Relaxed surfaces of PtZn2Nb4 (Cmmm)

Miller indices refer to the conventional cell with roughly a = 5.1 Å, b = 8.8 Å, c = 5.1 Å. A slab's termination, or an adsorbate's site, needn't be the most stable one. Unless it was free, the lattice is the bulk crystal's, which may come from another functional.

A (110) slab (16 Nb, 4 Pt and 8 Zn atoms), relaxed in r2SCAN with the first 14 atoms held:
28
Lattice="5.0794 0 0 0 5.0822 0 0 0 30.9615" pbc="T T F"
Nb 2.54 0.036 11.801
Zn 0 1.296 12.544
Pt 0 3.837 12.544
Nb 2.54 2.555 13.288
Nb 1.337 0.033 14.75
Nb 3.742 0.033 14.75
Zn 0 2.574 14.75
Nb 2.54 2.594 16.212
Pt 0 1.312 16.955
Zn 0 3.853 16.955
Nb 2.54 0.03 17.699
Zn 0 0.05 19.161
Nb 1.337 2.591 19.161
Nb 3.742 2.591 19.161
Nb 2.54 2.353 7.739
Zn 0 3.934 8.008
Pt 0 1.383 8.17
Nb 2.54 5.068 8.83
Zn 0 0.021 10.338
Nb 1.335 2.575 10.349
Nb 3.745 2.575 10.349
Nb 2.54 0.076 20.612
Zn 0 1.335 21.351
Pt 0 3.843 21.38
Nb 2.54 2.56 22.191
Nb 1.348 0.059 23.409
Nb 3.732 0.059 23.409
Zn 0 2.559 23.677

A (010) slab (16 Nb, 4 Pt and 8 Zn atoms), relaxed in r2SCAN with the first 14 atoms held:
28
Lattice="5.0794 0 0 0 5.0988 0 0 0 30.8841" pbc="T T F"
Nb 2.54 2.549 11.786
Zn 0 1.275 12.503
Zn 0 3.824 12.503
Nb 2.54 0 13.219
Pt 0 0 14.701
Nb 1.337 2.549 14.701
Nb 3.742 2.549 14.701
Nb 2.54 0 16.183
Zn 0 1.275 16.899
Zn 0 3.824 16.899
Nb 2.54 2.549 17.616
Nb 1.337 0 19.098
Nb 3.742 0 19.098
Pt 0 2.549 19.098
Nb 2.54 0 7.715
Zn 0 1.28 8.005
Zn 0 3.819 8.005
Nb 2.54 2.549 8.897
Nb 1.322 0 10.251
Nb 3.757 0 10.251
Pt 0 2.549 10.291
Nb 2.54 2.549 20.633
Zn 0 1.269 21.294
Zn 0 3.829 21.294
Nb 2.54 0 22.202
Nb 1.308 2.549 23.383
Nb 3.771 2.549 23.383
Pt 0 0 23.538

A (011) slab (40 Nb, 10 Pt and 20 Zn atoms), relaxed in r2SCAN:
70
Lattice="10.1977 0 0 0 10.1547 0 0 0 25.7758" pbc="T T F"
Pt 2.553 9.816 7.701
Nb 0.002 6.484 8.413
Nb 5.099 6.483 8.416
Zn 1.297 1.914 8.468
Zn 3.801 1.914 8.474
Nb 2.549 4.679 8.497
Nb 7.651 4.706 8.527
Zn 6.414 1.898 8.55
Zn 8.888 1.894 8.55
Nb 5.138 9.5 8.576
Nb 10.171 9.5 8.574
Nb 2.552 7.486 9.019
Nb 7.645 7.502 9.051
Pt 0.002 3.895 9.409
Pt 5.099 3.893 9.406
Nb 7.65 10.075 10.203
Nb 2.549 10.106 10.329
Nb 2.548 3.196 10.677
Nb 7.652 3.206 10.69
Nb 5.084 8.247 10.661
Nb 0.016 8.25 10.655
Zn 1.276 5.679 10.804
Zn 3.826 5.672 10.807
Zn 6.364 5.674 10.814
Zn 8.931 5.682 10.81
Nb 0 1.245 10.983
Nb 5.1 1.235 10.98
Pt 2.557 7.602 11.892
Pt 7.641 7.608 11.866
Nb 0.002 3.812 12.481
Nb 5.097 3.804 12.486
Nb 2.557 1.918 12.744
Nb 7.638 1.918 12.736
Zn 1.275 9.517 12.888
Zn 3.832 9.52 12.905
Zn 6.374 9.517 12.888
Zn 8.915 9.515 12.871
Nb 5.109 6.962 13.039
Nb 10.19 6.962 13.032
Nb 2.548 5.068 13.295
Nb 7.65 5.076 13.289
Pt 5.106 1.272 13.91
Pt 10.19 1.278 13.884
Nb 2.549 7.635 14.793
Nb 7.647 7.645 14.796
Zn 1.273 3.201 14.972
Zn 3.816 3.198 14.965
Zn 6.383 3.206 14.962
Zn 8.921 3.208 14.969
Nb 2.534 0.63 15.12
Nb 7.663 0.633 15.115
Nb 0.001 5.684 15.099
Nb 5.095 5.674 15.086
Nb 0 8.929 15.447
Nb 5.097 8.96 15.573
Pt 2.548 4.985 16.367
Pt 7.648 4.987 16.37
Nb 5.102 1.378 16.725
Nb 10.195 1.394 16.757
Nb 5.096 4.174 17.249
Zn 3.859 6.987 17.226
Zn 6.334 6.982 17.226
Nb 2.576 9.535 17.202
Nb 7.609 9.534 17.2
Nb 0.001 4.201 17.278
Zn 1.252 6.966 17.307
Zn 8.946 6.966 17.302
Nb 2.548 2.396 17.363
Nb 7.648 2.397 17.36
Pt 10.194 9.219 18.075

A (001) slab (12 Nb, 3 Pt and 6 Zn atoms), relaxed in r2SCAN with the first 7 atoms held:
21
Lattice="5.0988 0 0 2.5494 4.3965 0 0 0 28.6812" pbc="T T F"
Pt 2.549 0 12.469
Zn 1.275 2.198 12.469
Zn 3.824 2.198 12.469
Nb 0 0 13.807
Nb 2.549 1.482 15.009
Nb 5.099 2.915 15.009
Nb 0 0 16.212
Zn 1.275 2.198 7.435
Zn 3.824 2.198 7.435
Pt 2.549 0 7.649
Nb 0 0 8.666
Nb 2.549 1.51 9.973
Nb 5.099 2.886 9.973
Nb 0 0 11.129
Zn 1.275 2.198 17.525
Zn 3.824 2.198 17.525
Pt 2.549 0 17.556
Nb 0 0 18.912
Nb 2.549 1.49 20.039
Nb 5.099 2.906 20.039
Nb 0 0 21.235

A (021) slab (32 Nb, 8 Pt and 16 Zn atoms), relaxed in r2SCAN:
56
Lattice="5.0988 0 0 0 13.4357 0 0 0 28.0769" pbc="T T F"
Zn 1.283 1.11 7.565
Zn 3.815 1.11 7.565
Nb 2.549 4.088 8.297
Nb 0 11.102 8.295
Nb 0 5.697 8.713
Nb 2.549 12.344 8.75
Pt 0 2.907 8.884
Pt 2.549 9.481 9.046
Nb 2.549 6.629 9.619
Nb 0 8.645 9.743
Nb 0 13.339 9.753
Nb 2.549 1.922 9.867
Zn 1.269 4.253 10.75
Zn 3.83 4.253 10.75
Zn 1.268 10.955 10.783
Zn 3.831 10.955 10.783
Nb 0 6.785 11.424
Nb 2.549 0.057 11.531
Nb 0 1.882 11.777
Nb 2.549 8.58 11.767
Pt 2.549 5.735 12.389
Pt 0 12.455 12.444
Nb 2.549 2.84 12.896
Nb 0 9.544 12.887
Nb 0 4.741 13.252
Nb 2.549 11.466 13.273
Zn 1.275 7.183 14.013
Zn 3.824 7.183 14.013
Zn 1.275 0.486 14.064
Zn 3.824 0.486 14.064
Nb 0 2.927 14.825
Nb 2.549 9.639 14.804
Nb 2.549 4.829 15.181
Nb 0 11.56 15.19
Pt 0 8.649 15.633
Pt 2.549 1.933 15.688
Nb 0 5.787 16.3
Nb 2.549 12.524 16.31
Nb 2.549 7.612 16.546
Nb 0 0.884 16.653
Zn 1.269 3.415 17.327
Zn 3.83 3.415 17.327
Zn 1.268 10.15 17.294
Zn 3.831 10.15 17.294
Nb 2.549 5.746 18.21
Nb 0 7.765 18.324
Nb 0 12.46 18.334
Nb 2.549 1.04 18.458
Pt 2.549 11.624 19.031
Pt 0 4.761 19.193
Nb 2.549 8.76 19.327
Nb 0 1.971 19.364
Nb 2.549 3.58 19.78
Nb 0 10.002 19.782
Zn 1.283 6.559 20.512
Zn 3.815 6.559 20.512

A (201) slab (40 Nb, 10 Pt and 20 Zn atoms), relaxed in r2SCAN:
70
Lattice="7.1854 0 0 3.6104 13.9098 0 0 0 26.1726" pbc="T T F"
Pt 0.584 0.457 7.619
Nb 4.578 3.544 8.227
Nb 6.39 10.509 8.301
Zn 7.274 2.845 8.412
Zn 6.375 13.298 8.415
Zn 4.459 6.349 8.5
Zn 9.077 9.655 8.501
Nb 5.378 0.619 8.681
Nb 3.733 11.989 8.686
Nb 1.901 5.102 8.764
Nb 7.177 7.504 8.78
Nb 2.816 2.207 9.056
Nb 4.657 9.137 9.112
Pt 6.397 4.96 9.542
Pt 8.266 11.94 9.494
Nb 2.706 7.647 10.222
Nb 0.919 0.708 10.258
Nb 5.41 2.286 10.815
Zn 8.064 3.477 10.831
Nb 3.558 4.671 10.802
Nb 7.237 9.229 10.815
Zn 9.888 10.438 10.833
Nb 5.386 11.633 10.823
Zn 7.206 13.898 10.814
Zn 5.392 6.933 10.857
Nb 8.186 6.331 11.413
Nb 9.989 13.289 11.393
Pt 2.723 2.111 11.922
Pt 4.531 9.06 11.949
Nb 6.257 4.832 12.508
Nb 8.054 11.796 12.497
Zn 4.507 0.711 13.076
Nb 7.209 1.87 13.089
Zn 1.821 4.188 13.086
Nb 3.619 6.505 13.084
Zn 6.32 7.665 13.097
Nb 9.024 8.812 13.085
Zn 3.626 11.143 13.086
Nb 5.414 13.474 13.087
Nb 4.57 3.544 13.665
Nb 6.383 10.49 13.676
Pt 9.907 13.226 14.224
Pt 8.104 6.265 14.251
Nb 2.641 2.045 14.76
Nb 4.448 8.996 14.78
Zn 5.435 1.443 15.315
Zn 2.763 4.898 15.341
Nb 9.052 10.653 15.35
Zn 4.55 11.847 15.339
Nb 7.269 3.705 15.371
Nb 5.417 6.09 15.358
Zn 7.232 8.387 15.359
Nb 7.201 13.056 15.358
Nb 2.723 7.667 15.915
Nb 0.936 0.729 15.95
Pt 4.43 3.416 16.631
Pt 6.172 10.346 16.679
Nb 8.011 6.169 17.116
Nb 9.78 13.148 17.061
Nb 3.65 0.872 17.393
Nb 1.741 3.274 17.409
Nb 5.449 7.756 17.492
Nb 3.519 10.297 17.486
Zn 6.368 2.026 17.673
Zn 5.36 12.631 17.671
Zn 3.553 5.531 17.761
Zn 8.063 8.988 17.758
Nb 6.25 4.832 17.946
Nb 8.047 11.777 17.872
Pt 3.057 7.919 18.553

A (111) slab (32 Nb, 8 Pt and 16 Zn atoms), relaxed in r2SCAN:
56
Lattice="7.1971 0 0 3.5848 9.5009 0 0 0 28.1017" pbc="T T F"
Zn 2.828 3.902 7.46
Nb 7.149 0.174 8.302
Nb 5.263 4.848 8.259
Nb 4.388 1.809 8.393
Nb 2.493 6.57 8.407
Pt 1.803 2.035 9.014
Zn 8.035 4.377 9.008
Zn 6.302 9.135 8.997
Pt 7.174 6.799 9.082
Nb 4.374 7.146 9.805
Nb 6.19 2.388 9.853
Nb 8.995 8.918 10.113
Nb 3.633 4.145 10.202
Zn 0.923 0.379 10.804
Zn 6.304 5.115 10.789
Nb 3.587 1.339 11.258
Nb 8.982 6.12 11.254
Nb 8.118 3.09 11.588
Nb 6.306 7.84 11.581
Zn 6.266 1.046 12.398
Pt 5.374 3.418 12.413
Zn 4.463 5.806 12.393
Pt 3.551 8.163 12.395
Nb 2.624 3.733 13.18
Nb 8.007 8.488 13.184
Nb 1.766 0.709 13.493
Nb 7.152 5.465 13.475
Zn 2.652 6.464 14.05
Zn 4.462 1.713 14.052
Nb 7.16 2.713 14.626
Nb 5.349 7.469 14.609
Nb 4.491 4.445 14.922
Nb 9.89 9.19 14.918
Pt 3.564 0.014 15.707
Zn 2.652 2.371 15.709
Pt 8.938 4.76 15.689
Zn 8.046 7.132 15.704
Nb 0.809 0.338 16.52
Nb 6.194 5.088 16.514
Nb 5.33 2.058 16.847
Nb 3.528 6.839 16.844
Zn 8.008 3.063 17.313
Zn 6.191 7.799 17.298
Nb 3.481 4.032 17.899
Nb 8.901 8.761 17.989
Nb 8.122 5.79 18.249
Nb 2.741 1.032 18.297
Pt 7.137 1.379 19.019
Zn 6.277 3.801 19.094
Pt 5.311 6.143 19.087
Zn 4.398 8.543 19.104
Nb 4.622 1.607 19.695
Nb 2.727 6.369 19.709
Nb 1.852 3.329 19.842
Nb 7.163 8.003 19.8
Zn 4.287 4.276 20.642

A (221) slab (24 Nb, 6 Pt and 12 Zn atoms), relaxed in r2SCAN:
42
Lattice="5.0822 0 0 2.5578 11.0751 0 0 0 25.96" pbc="T T F"
Nb 5.102 2.871 7.698
Zn 2.481 4.62 7.765
Nb 2.55 7.529 7.847
Zn 3.738 10.326 7.843
Pt 6.274 10.419 8.039
Nb 2.52 1.78 8.43
Nb 5.075 5.778 8.432
Nb 5.045 8.066 9.281
Nb 5.08 1.187 9.699
Pt 3.793 3.821 9.939
Zn 2.52 9.309 9.927
Zn 1.272 3.811 9.996
Nb 2.52 6.402 10.201
Nb 5.034 10.527 10.501
Nb 2.536 1.669 11.509
Nb 5.069 5.843 11.615
Pt 3.795 8.435 11.925
Zn 6.328 8.421 11.913
Zn 5.069 2.928 12.005
Nb 5.02 0.001 12.28
Nb 2.544 4.127 12.531
Nb 2.505 6.337 13.429
Nb 5.111 10.463 13.68
Pt 1.254 2.029 14.035
Zn 3.803 2.043 14.047
Zn 5.062 7.536 13.955
Nb 5.062 4.621 14.345
Nb 2.513 8.795 14.451
Nb 2.572 11.012 15.459
Nb 2.529 4.063 15.759
Zn 2.529 1.155 16.033
Pt 6.338 6.643 16.021
Zn 3.777 6.654 15.964
Nb 5.051 9.277 16.261
Nb 5.086 2.398 16.679
Nb 5.056 4.687 17.528
Nb 2.529 8.684 17.529
Pt 3.857 0.045 17.921
Zn 1.311 0.138 18.117
Nb 2.499 2.936 18.113
Zn 2.568 5.844 18.195
Nb 5.029 7.593 18.262

A (131) slab (40 Nb, 10 Pt and 20 Zn atoms), relaxed in r2SCAN:
70
Lattice="7.1854 0 0 -3.5632 13.9463 0 0 0 26.1428" pbc="T T F"
Zn 6.532 0.543 7.503
Nb 2.724 3.55 8.144
Nb 0.972 10.574 8.149
Zn 0.083 2.745 8.426
Zn -1.703 9.668 8.439
Pt 1.007 13.281 8.524
Pt 2.911 6.258 8.559
Nb 1.889 0.471 8.678
Nb 0.086 7.56 8.743
Nb 5.316 5.073 8.8
Nb 3.601 12.097 8.774
Nb 2.608 9.126 9.05
Nb 4.409 2.184 9.061
Zn 0.899 4.951 9.576
Zn -0.85 11.881 9.642
Nb 4.555 7.71 10.235
Nb 6.322 0.726 10.271
Nb 1.81 2.33 10.743
Zn 3.639 0.003 10.825
Pt -0.804 3.465 10.777
Nb 3.621 4.681 10.829
Zn 1.868 6.971 10.824
Nb 0.036 9.263 10.778
Pt -2.606 10.451 10.766
Nb 1.842 11.645 10.79
Nb -0.887 6.344 11.322
Nb -2.661 13.316 11.34
Zn 4.496 2.138 11.932
Zn 2.725 9.107 11.914
Nb 0.971 4.851 12.513
Nb -0.819 11.83 12.541
Nb 3.644 6.575 13.043
Nb 1.869 13.54 13.026
Pt 2.699 0.728 13.065
Nb -0.006 1.84 13.099
Zn 5.412 4.207 13.071
Pt 0.939 7.686 13.077
Nb -1.795 8.821 13.117
Zn 3.63 11.18 13.071
Nb 2.667 3.563 13.629
Nb 0.894 10.531 13.602
Zn -0.858 6.276 14.211
Zn -2.65 13.254 14.228
Nb 4.524 2.07 14.821
Nb 2.736 9.045 14.803
Zn 1.77 1.443 15.318
Nb 0.017 3.734 15.314
Zn -0.001 8.411 15.318
Pt 4.442 4.95 15.366
Nb 1.828 6.085 15.4
Nb -1.767 10.715 15.352
Pt 2.68 11.91 15.377
Nb 0.039 13.098 15.365
Nb 6.268 0.704 15.908
Nb 4.501 7.688 15.872
Zn 0.924 10.48 16.501
Zn 2.739 3.463 16.567
Nb -0.771 6.231 17.082
Nb -2.533 13.234 17.093
Nb 5.507 3.341 17.342
Nb 3.552 0.854 17.399
Nb 3.659 10.263 17.369
Nb 1.749 7.944 17.465
Pt 0.727 2.156 17.584
Pt -0.932 9.08 17.619
Zn 3.555 5.67 17.717
Zn 1.777 12.693 17.704
Nb 0.914 4.864 17.999
Nb -0.897 11.787 17.994
Zn 4.291 7.872 18.639

A (112) slab (40 Nb, 10 Pt and 20 Zn atoms), relaxed in r2SCAN:
70
Lattice="10.1797 0 0 -0.0333 10.1643 0 0 0 25.7848" pbc="T T F"
Zn 6.602 5.08 7.573
Nb 10.018 2.679 8.319
Nb 9.98 7.747 8.321
Zn 4.428 1.248 8.474
Nb 1.626 5.056 8.504
Zn 4.445 6.339 8.473
Nb 6.955 7.738 8.515
Nb 1.535 10.158 8.495
Nb 6.988 2.436 8.572
Pt 4.551 3.819 8.594
Pt 4.549 8.923 8.664
Nb 8.925 5.025 9.025
Nb 8.95 10.11 9.021
Zn 2.476 2.557 9.44
Zn 2.446 7.638 9.406
Nb 6.447 0.046 10.255
Nb 6.443 5.088 10.349
Nb 8.17 7.61 10.642
Nb 8.22 2.557 10.658
Nb 3.11 5.085 10.676
Pt 0.62 6.375 10.738
Nb 3.093 10.159 10.677
Pt 0.646 1.296 10.758
Zn 0.629 3.811 10.801
Zn 0.607 8.886 10.802
Nb 5.069 2.51 11.021
Nb 5.071 7.596 11.053
Zn 8.911 0.012 11.862
Zn 8.908 5.1 11.889
Nb 2.529 2.556 12.495
Nb 2.506 7.645 12.5
Nb 4.417 0.023 12.765
Nb 4.405 5.106 12.756
Zn 6.972 1.284 12.876
Pt 6.968 3.826 12.892
Zn 6.964 6.368 12.909
Pt 6.951 8.908 12.892
Nb 9.531 2.546 13.029
Nb 9.519 7.629 13.02
Nb 1.25 0.008 13.285
Nb 1.227 5.096 13.29
Zn 5.028 2.552 13.896
Zn 5.025 7.641 13.923
Nb 8.865 0.056 14.732
Nb 8.866 5.143 14.764
Pt 3.136 1.277 15.047
Zn 3.127 3.841 14.983
Pt 3.11 6.356 15.027
Zn 3.116 8.931 14.983
Nb 5.765 0.042 15.143
Nb 0.646 2.567 15.109
Nb 5.715 5.095 15.127
Nb 0.63 7.658 15.108
Nb 7.493 2.564 15.435
Nb 7.489 7.606 15.53
Zn 1.28 5.095 16.344
Zn 1.31 0.014 16.378
Nb 5.011 2.627 16.76
Nb 4.952 7.707 16.764
Pt 9.354 8.894 17.121
Pt 9.384 3.833 17.19
Nb 6.948 5.216 17.213
Zn 9.491 1.313 17.312
Nb 2.13 2.597 17.281
Zn 9.507 6.404 17.311
Nb 2.187 7.658 17.29
Nb 6.947 10.079 17.269
Nb 3.918 4.973 17.466
Nb 3.923 10.07 17.463
Zn 7.334 2.572 18.212

A (100) slab (20 Nb, 5 Pt and 10 Zn atoms), relaxed in r2SCAN:
35
Lattice="5.0794 0 0 0 8.793 0 0 0 27.5271" pbc="T T F"
Zn 0 2.21 7.485
Nb 1.37 4.374 8.741
Nb 3.709 4.374 8.741
Pt 0 8.766 8.681
Nb 2.54 1.538 8.775
Nb 2.54 7.392 8.787
Zn 0 6.57 9.856
Zn 0 2.181 9.998
Nb 2.54 2.886 11.212
Pt 0 4.409 11.219
Nb 2.54 5.923 11.164
Nb 1.331 8.779 11.225
Nb 3.748 8.779 11.225
Zn 0 2.196 12.503
Zn 0 6.591 12.474
Nb 2.54 1.418 13.764
Nb 1.335 4.393 13.764
Nb 3.745 4.393 13.764
Nb 2.54 7.336 13.764
Pt 0 8.777 13.764
Zn 0 2.196 15.024
Zn 0 6.591 15.053
Nb 2.54 2.886 16.315
Pt 0 4.409 16.308
Nb 1.331 8.779 16.302
Nb 3.748 8.779 16.302
Nb 2.54 5.923 16.363
Zn 0 2.181 17.529
Zn 0 6.57 17.671
Nb 2.54 7.392 18.74
Nb 2.54 1.538 18.752
Nb 1.37 4.374 18.786
Nb 3.709 4.374 18.786
Pt 0 8.766 18.846
Zn 0 2.21 20.042

A (130) slab (40 Nb, 10 Pt and 20 Zn atoms), relaxed in r2SCAN:
70
Lattice="8.8219 0 0 0 10.1589 0 0 0 27.4854" pbc="T T F"
Zn 6.5 5.079 7.292
Pt 2.393 0 7.522
Zn 0.005 0 8.546
Zn 0.073 5.079 8.519
Nb 4.462 3.74 8.719
Nb 4.462 6.419 8.719
Nb 4.388 1.346 8.816
Nb 1.481 2.417 8.807
Nb 1.481 7.742 8.807
Nb 4.388 8.813 8.816
Nb 7.328 2.562 8.899
Nb 7.328 7.597 8.899
Pt 6.641 0 9.759
Zn 2.224 5.079 9.752
Pt 6.686 5.079 9.88
Zn 2.196 0 10.035
Nb 2.938 2.569 11.148
Nb 2.938 7.59 11.148
Zn 4.442 0 11.249
Nb 0.024 1.333 11.195
Nb 5.917 2.53 11.203
Nb 0.067 3.756 11.176
Zn 4.438 5.079 11.174
Nb 0.067 6.403 11.176
Nb 5.917 7.629 11.203
Nb 0.024 8.826 11.195
Zn 6.637 0 12.441
Pt 2.241 5.079 12.431
Zn 6.667 5.079 12.423
Pt 2.219 0 12.529
Nb 7.413 2.549 13.714
Nb 4.443 3.747 13.719
Zn 0.058 5.079 13.73
Nb 4.443 6.412 13.719
Nb 7.413 7.61 13.714
Zn -0.001 0 13.755
Nb 4.437 1.333 13.766
Nb 1.467 2.53 13.771
Nb 1.467 7.628 13.771
Nb 4.437 8.826 13.766
Zn 2.243 5.079 15.044
Pt 6.661 5.079 14.956
Zn 2.212 0 15.062
Pt 6.639 0 15.054
Zn 4.437 5.079 16.237
Zn 4.441 0 16.312
Nb 8.813 1.324 16.309
Nb 2.962 2.55 16.282
Nb 5.942 2.51 16.338
Nb 0.034 3.746 16.29
Nb 0.034 6.412 16.29
Nb 2.962 7.609 16.282
Nb 5.942 7.649 16.338
Nb 8.813 8.835 16.309
Zn 6.684 5.079 17.451
Pt 2.193 0 17.605
Zn 6.656 0 17.733
Pt 2.238 5.079 17.727
Nb 1.552 2.518 18.586
Nb 1.552 7.641 18.586
Nb 7.399 2.663 18.679
Nb 4.492 3.733 18.669
Nb 4.492 6.426 18.669
Nb 7.399 7.496 18.679
Nb 4.418 1.339 18.766
Nb 4.418 8.82 18.766
Zn 0.052 5.079 18.939
Zn 8.807 0 18.966
Pt 6.487 5.079 19.963
Zn 2.379 0 20.193
